Relaxed point defects in Ba2NiUO6 (Fm-3m)

Each is one defect in a periodic cell, named by the atoms that it adds and removes. Nearby atoms may have rearranged, and its site needn't be the most stable one. Unless it was free, the lattice is the bulk crystal's, which may come from another functional.

One interstitial Na atom (Ba16NaNi8O48U8, net moment 15 μB), relaxed in r2SCAN+U with the lattice free:
81
Lattice="8.3816 0.0339 -8.4771 -8.4175 -8.4175 -0.002 -8.3477 8.3478 0" pbc="T T T"
O -0.048 -2.109 -8.458
O -2.106 -0.05 -8.458
O 6.344 0.001 -8.451
O 0.004 6.341 -8.451
O 1.935 -4.192 -8.437
O -4.19 1.933 -8.436
O 4.205 2.086 -8.445
O 2.088 4.202 -8.445
Ba -2.101 -6.337 -6.352
O -0.066 -4.252 -6.375
O -4.219 -4.222 -6.404
Ba -6.335 -2.104 -6.352
Ba -2.108 -2.111 -6.427
Ba 2.085 -2.124 -6.368
O -4.25 -0.069 -6.375
O 0.036 0.033 -6.367
O 4.184 -0.047 -6.385
Ba -6.282 2.063 -6.352
Ba -2.121 2.083 -6.368
Ba 2.077 2.074 -6.387
O -0.044 4.181 -6.385
O -8.347 -0.002 -6.274
O -4.156 4.19 -6.15
Ba -2.107 6.238 -5.861
O -4.247 -6.349 -4.34
U -4.26 -4.262 -4.348
O -6.346 -4.249 -4.339
O -2.138 -4.242 -4.307
Ni -0.021 -4.218 -4.269
O -4.239 -2.141 -4.307
O -0.007 -2.088 -4.336
Ni -4.216 -0.023 -4.269
O -2.085 -0.01 -4.336
U 0.015 0.012 -4.293
O 2.086 -0.002 -4.254
O 0.001 2.084 -4.254
O -8.38 -2.119 -4.191
O -10.464 -0.035 -4.191
U -8.364 -0.019 -4.191
O -6.292 -0.03 -4.181
O -4.204 2.04 -4.228
O -8.376 2.053 -4.181
O -6.305 4.141 -4.228
Ni 0.014 4.164 -4.216
Ni -4.181 8.359 -4.216
U -4.219 4.126 -4.139
O -2.098 4.154 -4.11
O -4.191 6.247 -4.11
Ba -2.138 -2.141 -2.622
O -4.275 -4.277 -2.335
O -0.015 -0.018 -2.211
Ba -6.324 -6.327 -2.133
O -8.37 -4.237 -2.111
Ba -6.294 -2.159 -2.119
Ba -10.481 -2.136 -2.059
O -12.582 -0.025 -2.111
O -8.389 -0.044 -2.117
O -4.147 0 -2.102
Ba -6.306 2.039 -2.099
Ba -2.065 2.048 -2.131
Ba -10.504 2.051 -2.118
O -4.254 4.091 -2.083
O -8.345 4.198 -2.102
Ba -6.297 6.28 -2.131
O -4.112 -2.038 -0.056
O -10.384 4.233 -0.056
Ni -8.386 -8.389 -0.004
O -8.431 -6.346 -0.031
O -10.516 -4.248 -0.041
U -8.447 -4.248 -0.004
Na -4.237 -4.24 -0.005
O -12.594 -2.171 -0.041
Ni -2.066 -2.069 -0.005
O -14.691 -0.086 -0.031
U -12.593 -0.102 -0.004
O -6.274 -0.058 -0.028
Ni -8.387 -0.042 -0.004
U -4.175 -0.007 -0.005
O -8.403 2.071 -0.028
Ni -4.196 4.149 -0.004
U -8.352 4.17 -0.005
